Relaxed structures from a DFT study of SiMe3(NMe2) adsorbed on fluorinated rutile SnO2(110), with 4.7 terminal F and 4.7 bridging F per nm²

They can include metastable forms and reference structures, such as a clean host or a free molecule. Learned potentials proposed many of the starting structures, and made any amorphous part.

A slab (C5F24H15NO84SiSn48), relaxed in r2SCAN+rVV10 with the first 78 atoms held:
178
Lattice="11.7086 0 0 4.0184 10.9974 0 0 0 35" pbc="T T F"
F 2.622 1.834 5.001
F 5.241 3.667 5.001
F 7.865 5.499 5.001
F 10.487 7.33 5.001
F 13.108 9.16 5.001
F 4.019 10.996 5
F 7.162 0.92 5.77
F 9.783 2.751 5.77
F 12.404 4.586 5.769
F 3.317 6.419 5.77
F 5.939 8.251 5.77
F 8.559 10.085 5.769
Sn 11.705 0.003 6.897
Sn 2.618 1.837 6.897
Sn 5.239 3.67 6.898
Sn 7.86 5.502 6.898
Sn 10.481 7.336 6.897
Sn 13.102 9.168 6.897
O 9.626 0.186 7.003
O 4.697 1.655 7.011
O 12.247 2.019 7.004
O 7.318 3.487 7.01
O 3.159 3.853 7.006
O 9.939 5.321 7.011
O 5.781 5.686 7.006
O 12.559 7.154 7.012
O 8.402 7.519 7.005
O 3.473 8.987 7.01
O 11.023 9.352 7.005
O 6.094 10.82 7.011
Sn 5.851 0.004 7.1
Sn 8.472 1.837 7.101
Sn 11.093 3.67 7.098
Sn 13.714 5.503 7.1
Sn 4.627 7.336 7.1
Sn 7.248 9.169 7.099
O 7.161 0.921 8.353
O 9.782 2.755 8.352
O 12.402 4.587 8.352
O 3.316 6.42 8.352
O 5.937 8.254 8.352
O 8.558 10.087 8.352
O 11.704 0.006 8.982
O 2.617 1.838 8.983
O 5.239 3.671 8.984
O 7.86 5.503 8.984
O 10.481 7.336 8.983
O 13.102 9.17 8.983
Sn 1.308 0.92 10.277
Sn 3.929 2.753 10.277
Sn 6.55 4.586 10.278
Sn 9.171 6.419 10.278
Sn 11.792 8.252 10.277
Sn 14.413 10.085 10.277
O 9.217 0.771 10.363
Sn 7.162 0.921 10.416
O 5.106 1.071 10.364
O 11.839 2.604 10.364
Sn 9.783 2.753 10.415
O 7.727 2.903 10.363
O 2.751 4.437 10.364
Sn 12.404 4.586 10.414
O 10.348 4.736 10.364
O 5.373 6.27 10.362
Sn 3.317 6.42 10.415
O 12.969 6.569 10.362
O 7.994 8.103 10.363
Sn 5.938 8.252 10.415
O 3.882 8.402 10.363
O 10.614 9.936 10.362
Sn 8.559 10.085 10.415
O 6.503 10.235 10.362
O 11.706 0.004 11.594
O 2.618 1.837 11.595
O 5.239 3.671 11.595
O 7.86 5.504 11.595
O 10.482 7.336 11.595
O 13.102 9.169 11.594
O 7.161 0.922 12.466
O 9.783 2.754 12.466
O 12.402 4.583 12.464
O 3.319 6.416 12.461
O 5.942 8.252 12.463
O 8.559 10.086 12.466
Sn 11.705 0.004 13.628
Sn 2.616 1.835 13.626
Sn 5.24 3.669 13.623
Sn 7.863 5.504 13.627
Sn 10.482 7.336 13.629
Sn 13.103 9.168 13.627
O 9.649 0.153 13.716
O 4.672 1.688 13.716
O 12.27 1.985 13.713
O 7.295 3.522 13.716
O 3.184 3.817 13.718
O 9.918 5.354 13.713
O 5.806 5.652 13.719
O 12.537 7.186 13.711
O 8.427 7.486 13.714
O 3.45 9.019 13.71
O 11.047 9.318 13.716
O 6.07 10.851 13.712
Sn 5.851 0.004 13.775
Sn 8.473 1.838 13.775
Sn 11.093 3.669 13.778
Sn 13.711 5.5 13.766
Sn 4.63 7.338 13.765
Sn 7.25 9.169 13.777
O 7.158 0.926 15.091
O 9.779 2.758 15.095
O 12.407 4.584 15.092
O 3.316 6.42 15.074
O 5.938 8.249 15.09
O 8.556 10.09 15.095
O 11.706 0.004 15.715
O 2.613 1.828 15.713
O 5.243 3.665 15.71
O 7.871 5.503 15.715
O 10.481 7.334 15.715
O 13.106 9.164 15.713
Sn 3.927 2.75 16.932
Sn 6.553 4.587 16.935
Sn 1.305 0.916 16.96
Sn 9.177 6.419 16.961
Sn 11.792 8.253 16.953
Sn 14.412 10.086 16.953
O 9.238 0.739 17.096
O 5.081 1.105 17.117
O 11.864 2.571 17.1
O 7.701 2.937 17.116
O 2.787 4.409 17.102
O 10.332 4.769 17.122
O 5.387 6.229 17.106
Sn 3.308 6.43 17.126
O 12.944 6.597 17.094
O 8.014 8.065 17.098
O 3.863 8.435 17.09
O 10.638 9.905 17.093
O 6.479 10.262 17.117
Sn 7.164 0.917 17.159
Sn 9.786 2.751 17.167
Sn 12.408 4.582 17.167
Sn 5.939 8.249 17.163
Sn 8.56 10.079 17.166
F 11.702 0 18.311
F 2.62 1.852 18.312
F 5.235 3.678 18.32
F 7.847 5.5 18.317
F 10.485 7.339 18.312
F 13.105 9.165 18.306
F 7.155 0.921 19.083
F 9.785 2.751 19.085
F 12.497 4.56 19.091
F 3.295 6.452 19.058
F 5.926 8.177 19.088
F 8.563 10.064 19.084
H 4.801 1.527 19.88
H 5.145 6.083 19.944
H 7.539 3.368 20.089
H 3.041 4.285 20.096
C 5.459 5.705 20.926
C 4.771 1.522 20.968
H 6.538 5.594 20.968
C 7.444 3.138 21.15
C 3.358 4.468 21.134
N 4.793 4.467 21.207
H 5.271 0.595 21.26
H 3.731 1.458 21.293
H 7.958 2.183 21.276
H 2.951 5.445 21.394
H 5.121 6.476 21.63
Si 5.693 2.945 21.692
H 7.988 3.892 21.722
H 2.943 3.676 21.755
C 5.525 3.005 23.555
H 4.483 2.965 23.875
H 6.037 2.134 23.972
H 5.987 3.899 23.977
